Relaxed surfaces of N6Zr6O (R3m)

Miller indices refer to the conventional cell with roughly a = 3.3 Å, c = 50.2 Å. A slab's termination, or an adsorbate's site, needn't be the most stable one. Unless it was free, the lattice is the bulk crystal's, which may come from another functional.

A (0001) slab (6 N, 1 O and 6 Zr atoms), relaxed in r2SCAN with the first 5 atoms held:
13
Lattice="3.3192 0 0 -1.6596 2.8745 0 0 0 29.7528" pbc="T T F"
N 1.66 0.958 12.354
Zr 0 1.916 13.651
N 0 0 14.981
Zr 1.66 0.958 16.305
N 0 1.916 17.569
N 0 0 7.501
Zr 1.66 0.958 8.199
N 0 1.916 9.875
Zr 0 0 11.05
Zr 0 0 18.851
N 1.66 0.958 20.243
Zr 0 1.916 21.506
O 0 0 22.421

A (0 1 -1 11) slab (30 N, 5 O and 30 Zr atoms), relaxed in r2SCAN with the first 21 atoms held:
65
Lattice="3.3192 0 0 1.6596 19.5209 0 0 0 26.3907" pbc="T T F"
Zr 1.66 6.651 11.243
Zr 1.66 10.063 11.155
N 3.319 8.457 11.263
N 3.319 5.483 11.632
O 3.319 3.036 12.339
Zr 1.66 1.948 12.779
N 3.319 0.286 12.852
Zr 3.319 18.113 12.904
N 1.66 16.545 13.036
Zr 3.319 14.964 13.16
Zr 3.319 11.695 13.34
N 1.66 13.332 13.252
N 1.66 10.086 13.447
Zr 3.319 8.511 13.575
Zr 3.319 5.099 13.662
N 1.66 6.905 13.683
N 1.66 3.931 14.052
O 1.66 1.484 14.759
Zr 3.319 0.396 15.199
Zr 1.66 16.561 15.323
N 3.319 18.255 15.271
O 3.319 5.716 6.848
Zr 1.66 5.256 7.825
N 3.319 0.066 8.236
N 3.319 3.137 8.186
Zr 1.66 1.646 8.301
N 1.66 16.338 8.445
Zr 3.319 17.971 8.512
N 1.66 13.199 8.639
Zr 3.319 14.752 8.698
N 1.66 10.009 8.831
Zr 3.319 11.608 8.922
N 1.66 7.084 8.98
Zr 3.319 8.455 9.04
O 1.66 4.701 9.834
Zr 3.319 3.577 10.332
N 1.66 1.843 10.428
Zr 3.319 0.1 10.557
N 3.319 18.064 10.668
N 3.319 14.865 10.849
Zr 1.66 16.507 10.774
Zr 1.66 13.218 10.989
N 3.319 11.649 11.096
N 3.319 15.013 15.428
Zr 1.66 13.453 15.52
N 3.319 11.798 15.65
Zr 1.66 10.13 15.739
N 3.319 8.552 15.822
Zr 1.66 7.015 15.934
Zr 1.66 3.452 16.111
N 3.319 5.335 16.112
N 3.319 2.277 16.528
O 1.66 19.401 17.195
Zr 3.319 15.048 17.607
N 1.66 16.716 17.729
Zr 3.319 18.265 17.731
Zr 3.319 11.898 17.801
N 1.66 13.475 17.869
Zr 3.319 8.702 17.991
N 1.66 10.313 18.077
Zr 3.319 5.366 18.199
N 1.66 7.052 18.209
N 1.66 3.963 18.36
Zr 3.319 1.63 18.508
N 1.66 0.557 19.068

A (01-18) slab (24 N, 4 O and 24 Zr atoms), relaxed in r2SCAN with the first 21 atoms held:
52
Lattice="3.3192 0 0 0 18.131 0 0 0 25.1706" pbc="T T F"
Zr 1.66 11.681 10.72
O 1.66 2.965 10.883
N 0 10.1 11.04
Zr 1.66 8.556 11.377
Zr 0 1.945 11.465
N 0 6.978 11.698
N 1.66 0.308 11.758
Zr 1.66 5.186 11.919
Zr 0 16.767 12.035
N 1.66 15.231 12.376
N 0 4.08 12.461
Zr 0 13.68 12.71
N 1.66 12.076 13.019
Zr 0 10.465 13.325
O 0 1.75 13.488
N 1.66 8.885 13.645
Zr 0 7.341 13.982
Zr 1.66 0.73 14.07
N 1.66 5.763 14.303
N 0 17.224 14.363
Zr 0 3.971 14.524
O 0 3.784 7.787
N 1.66 14.356 7.843
Zr 0 15.802 7.768
Zr 0 12.817 8.332
N 1.66 11.235 8.425
Zr 1.66 3.347 8.785
Zr 0 9.769 8.904
N 1.66 8.163 9.103
N 0 1.388 9.301
Zr 0 6.642 9.53
Zr 1.66 18.109 9.462
N 1.66 5.288 9.709
N 0 16.448 9.821
Zr 1.66 14.843 10.162
N 0 13.24 10.476
Zr 1.66 15.657 14.622
N 0 14.035 15.004
N 1.66 2.857 15.096
Zr 1.66 12.398 15.419
N 0 10.831 15.551
Zr 1.66 9.236 15.777
O 1.66 0.588 16.107
N 0 7.684 16.231
Zr 1.66 6.052 16.422
N 0 4.663 16.778
Zr 0 17.71 16.851
N 1.66 16.18 16.971
Zr 1.66 2.531 17.146
Zr 0 14.442 17.127
N 1.66 13.232 17.327
N 0 1.51 17.863
